Relaxed surfaces of Y3Te4 (I4/mmm)

Miller indices refer to the conventional cell with roughly a = 6.2 Å, c = 12.2 Å. A slab's termination, or an adsorbate's site, needn't be the most stable one. Unless it was free, the lattice is the bulk crystal's, which may come from another functional.

A (100) slab (16 Te and 12 Y atoms), relaxed in r2SCAN:
28
Lattice="6.1551 0 0 0 12.1458 0 0 0 24.5326" pbc="T T F"
Te 3.078 0 7.234
Te 0 3.007 7.523
Te 0 9.139 7.523
Te 3.078 6.073 7.566
Y 3.078 3.101 7.836
Y 3.078 9.045 7.836
Y 0 0 7.916
Y 3.078 6.073 10.619
Y 0 3.065 10.678
Te 0 6.073 10.691
Y 0 9.08 10.678
Te 0 0 10.818
Te 3.078 2.953 10.771
Te 3.078 9.193 10.771
Te 3.078 6.073 13.715
Te 3.078 0 13.841
Te 0 3.12 13.762
Te 0 9.026 13.762
Y 0 0 13.914
Y 3.078 3.007 13.855
Y 3.078 9.138 13.855
Y 3.078 6.073 16.617
Y 0 2.972 16.696
Y 0 9.174 16.696
Te 0 0 16.967
Te 3.078 3.066 17.009
Te 3.078 9.08 17.009
Te 0 6.073 17.298

A (001) slab (12 Te and 9 Y atoms), relaxed in r2SCAN with the first 7 atoms held:
21
Lattice="6.1551 0 0 0 6.1551 0 0 0 30.5434" pbc="T T F"
Te 3.078 0 13.723
Te 0 3.078 13.723
Y 3.078 3.078 13.723
Te 0 0 16.698
Y 3.078 0 16.759
Y 0 3.078 16.759
Te 3.078 3.078 16.82
Y 0 0 7.732
Te 3.078 0 7.654
Te 0 3.078 7.654
Y 3.078 0 10.625
Y 0 3.078 10.625
Te 3.078 3.078 10.668
Te 0 0 10.751
Y 0 0 19.838
Te 3.078 0 19.778
Te 0 3.078 19.778
Y 3.078 0 22.661
Y 0 3.078 22.661
Te 0 0 23.061
Te 3.078 3.078 23.313

A (301) slab (48 Te and 36 Y atoms), relaxed in r2SCAN:
84
Lattice="12.3102 0 0 -3.0775 18.4768 0 0 0 27.4382" pbc="T T F"
Te 0.002 0.776 7.452
Te 3.186 3.653 7.973
Te 9.125 3.657 7.967
Y -0.001 3.525 8.227
Te 0.001 6.68 8.162
Te 6.155 6.849 8.177
Y 6.156 3.953 8.481
Y 3.03 6.574 8.892
Y 9.28 6.578 8.889
Te 3.077 9.586 9.068
Te 9.235 9.592 9.063
Y 0 9.583 9.381
Y 6.156 9.67 9.415
Te 0.008 12.525 9.649
Te 6.147 12.578 9.662
Te 9.233 15.454 10.068
Te 3.079 15.455 10.185
Y 0.002 0.013 10.28
Te 9.128 0.003 10.338
Te 0.103 18.461 10.345
Y 0 15.386 10.411
Y 6.158 15.425 10.43
Te 0.001 3.04 11.138
Y 3.091 2.992 11.062
Y 9.22 3.005 11.059
Y 3.076 18.311 11.09
Te 6.155 2.955 11.236
Te 3.093 5.978 11.728
Te 9.218 5.986 11.725
Te -0.001 8.893 12.233
Te 6.156 8.91 12.244
Y 3.077 9.026 12.169
Y 9.235 9.035 12.163
Y 0 11.987 12.653
Y 6.154 12.008 12.669
Te 3.077 11.974 12.763
Te 9.232 11.991 12.756
Y 9.234 14.963 13.129
Y 3.077 14.919 13.268
Te 0.001 15.047 13.342
Te 6.154 15.063 13.356
Te 9.235 18.018 13.454
Te 3.075 17.911 13.984
Te 3.077 2.405 14.096
Te 9.233 2.389 14.082
Y 0.001 2.532 14.17
Y 6.154 2.488 14.309
Te 0.001 5.478 14.675
Te 6.156 5.461 14.683
Y 9.233 5.444 14.769
Y 3.078 5.464 14.785
Te 9.232 8.542 15.194
Te 3.078 8.559 15.205
Y 0.001 8.425 15.269
Y 6.153 8.417 15.275
Te -0.016 11.473 15.71
Te 6.17 11.466 15.713
Te 9.233 14.496 16.202
Te 3.076 14.411 16.3
Y 9.234 17.617 16.348
Y 6.168 14.446 16.379
Y -0.014 14.459 16.376
Y 9.23 2.027 17.009
Y 3.078 2.066 17.027
Te 6.26 17.448 17.101
Te -0.103 17.468 17.093
Y 3.075 17.439 17.159
Te -0.001 1.996 17.253
Te 6.155 1.998 17.371
Te 3.07 4.927 17.79
Te 9.241 4.874 17.776
Y 9.232 7.782 18.023
Y 3.077 7.869 18.058
Te 0.001 7.865 18.37
Te 6.153 7.86 18.375
Y 0.047 10.877 18.546
Y 6.108 10.874 18.549
Y 9.231 13.498 18.957
Y 3.078 13.927 19.212
Te 9.233 10.603 19.261
Te 3.077 10.772 19.277
Te -0.108 13.799 19.465
Te 6.263 13.794 19.471
Te 3.076 16.676 19.986

A (105) slab (40 Te and 30 Y atoms), relaxed in r2SCAN:
70
Lattice="12.3102 0 0 -3.0775 16.5427 0 0 0 26.5978" pbc="T T F"
Te 0.01 2.726 7.659
Te 3.082 9.615 8.109
Te 9.225 9.629 8.081
Te 3.208 0.053 8.631
Te 9.098 0.08 8.605
Y 6.146 9.434 8.599
Y 0.005 9.524 8.599
Y -0.003 0.064 8.802
Te 6.153 6.528 8.888
Te 0 6.676 9.006
Y 3.081 16.171 8.994
Y 3.077 6.905 9.586
Y 9.233 6.924 9.571
Te 9.225 13.694 9.785
Te 3.089 13.491 9.908
Y 0.002 3.931 10.31
Te 9.199 3.986 10.35
Te 3.114 3.959 10.37
Y 6.156 4.06 10.624
Y 9.232 10.916 10.947
Y 3.078 10.741 11.061
Te 6.16 10.776 11.132
Te -0.005 10.824 11.156
Y 9.209 1.097 11.441
Y 3.101 1.075 11.461
Te 0 1.12 11.638
Te 6.155 1.119 11.611
Te 3.107 7.943 12.304
Te 9.204 8.029 12.254
Y 9.233 14.736 12.599
Te 6.153 14.793 12.638
Y 3.08 14.706 12.7
Te 0.003 14.77 12.696
Te 0 5.092 13.299
Y 3.014 5.055 13.314
Te 6.155 5.092 13.299
Y 9.296 5.129 13.283
Y 6.153 12.021 13.898
Te 9.229 11.957 13.901
Te 3.079 11.934 13.96
Y 0 11.991 13.999
Te 3.106 2.155 14.344
Te 9.203 2.242 14.294
Te 0 9.064 14.96
Te 6.155 9.065 14.986
Y 9.21 9.109 15.137
Y 3.101 9.087 15.157
Te 9.237 15.903 15.442
Te 3.073 15.951 15.466
Y 6.154 15.986 15.537
Y 0.001 15.811 15.651
Y 6.154 6.124 15.974
Te 3.112 6.198 16.248
Te 9.196 6.225 16.228
Y -0.002 6.253 16.288
Te 6.143 13.236 16.69
Te 0.008 13.033 16.813
Y 3.077 3.26 17.026
Y 9.233 3.279 17.012
Te 0 3.508 17.592
Y 6.152 10.556 17.604
Te 6.157 3.656 17.71
Y 0.003 10.12 17.796
Y -0.005 0.66 17.999
Y 6.164 0.75 17.999
Te 3.212 10.104 17.993
Te 9.102 10.131 17.967
Te 3.085 0.555 18.517
Te 9.228 0.57 18.488
Te -0.01 7.459 18.939

A (301) slab (24 Te and 18 Y atoms), relaxed in r2SCAN with the first 17 atoms held:
42
Lattice="6.1551 0 0 -3.0775 18.4768 0 0 0 26.9426" pbc="T T F"
Y 3.078 2.994 11.19
Te 0 3.054 11.2
Te 3.078 5.988 11.696
Te 0 8.922 12.192
Y 3.078 8.982 12.202
Y 0 11.976 12.708
Te 3.078 11.976 12.708
Te 0 15.03 13.224
Y 3.078 14.97 13.213
Te 3.078 17.964 13.719
Te 3.078 2.421 14.215
Y 0 2.481 14.225
Te 0 5.475 14.731
Y 3.078 5.475 14.731
Y 0 8.469 15.236
Te 3.078 8.53 15.247
Te 0 11.464 15.742
Te 0 0.73 7.543
Te 3.078 3.635 8.096
Te 0 6.69 8.152
Y 0 3.495 8.268
Y 3.078 6.546 8.837
Te 3.078 9.561 9.083
Y 0 9.58 9.337
Te 0 12.51 9.669
Te 3.078 15.452 10.13
Y 0 15.409 10.309
Y 0 0.015 10.355
Te 0 18.449 10.634
Te 3.078 14.469 16.265
Y 0 14.448 16.351
Y 3.078 17.574 16.569
Y 3.078 2.061 17.108
Te 0 17.451 17.199
Te 0 1.975 17.375
Te 3.078 4.911 17.777
Y 3.078 7.823 18.079
Te 0 7.858 18.353
Y 0 10.882 18.586
Y 3.078 13.532 19.039
Te 3.078 10.635 19.302
Te 0 13.837 19.472

A (105) slab (20 Te and 15 Y atoms), relaxed in r2SCAN with the first 14 atoms held:
35
Lattice="6.1551 0 0 -3.0775 16.5427 0 0 0 27.2195" pbc="T T F"
Te 0 14.772 11.547
Y 3.078 14.795 11.604
Te 0 5.092 12.169
Y 3.078 5.092 12.169
Y 0 11.932 12.734
Te 3.078 11.955 12.791
Te 3.078 2.229 13.299
Te 0 9.047 13.807
Y 3.078 9.069 13.864
Y 0 15.909 14.429
Te 3.078 15.909 14.429
Y 0 6.207 14.994
Te 3.078 6.229 15.05
Te 0 13.047 15.558
Te 3.078 0.095 7.465
Y 3.078 16.15 7.884
Te 3.078 13.499 8.807
Te 3.078 4.047 9.219
Y 0 3.886 9.6
Te 0 10.785 9.947
Y 3.078 10.725 10.067
Y 3.078 1.12 10.376
Te 0 1.101 10.507
Te 3.078 7.924 11.084
Y 3.078 3.319 15.978
Te 0 3.464 16.465
Te 3.078 10.277 16.67
Y 0 10.04 16.791
Y 0 0.525 17.055
Te 3.078 0.626 17.405
Te 0 7.334 17.729
Y 0 14.211 18.199
Te 3.078 14.628 18.896
Y 3.078 11.714 19.147
Te 0 11.492 19.643

A (101) slab (24 Te and 18 Y atoms), relaxed in r2SCAN:
42
Lattice="7.4715 0 0 -2.4008 11.2174 0 0 0 31.771" pbc="T T F"
Te -0.997 10.598 7.591
Te 5.049 1.206 8.891
Te 0.055 6.631 8.924
Y 1.223 9.58 9.081
Y 6.433 3.849 9.389
Te 3.828 8.3 10.102
Y -2.329 11.142 10.136
Te 1.482 2.801 10.221
Y 2.358 5.717 10.686
Y 3.857 1.642 11.741
Y -1.232 7.296 11.731
Te 4.984 4.506 11.849
Te 0.108 10.074 11.792
Te 6.297 0.53 13.034
Te 1.188 6.214 13.279
Te 2.45 2.272 14.418
Te 4.934 7.9 14.482
Y -1.187 10.666 14.522
Y 3.708 5.081 14.596
Y 5.004 1.118 15.769
Te 6.204 3.95 15.886
Te 1.268 9.559 15.886
Y -0.068 6.783 16.002
Y 1.228 2.82 17.175
Y 3.722 8.453 17.249
Te 0.002 0.001 17.289
Te 2.486 5.629 17.353
Te 3.748 1.687 18.492
Te -1.36 7.37 18.737
Te -0.048 3.395 19.922
Y 6.168 0.605 20.04
Y 1.079 6.258 20.03
Te 2.428 9.044 19.979
Y 2.579 2.184 21.085
Te 3.454 5.1 21.55
Y 4.865 7.976 21.635
Te -1.293 10.818 21.669
Y 5.975 4.052 22.382
Y 1.312 9.538 22.69
Te 4.881 1.269 22.847
Te -0.113 6.695 22.88
Te 3.533 8.52 24.18
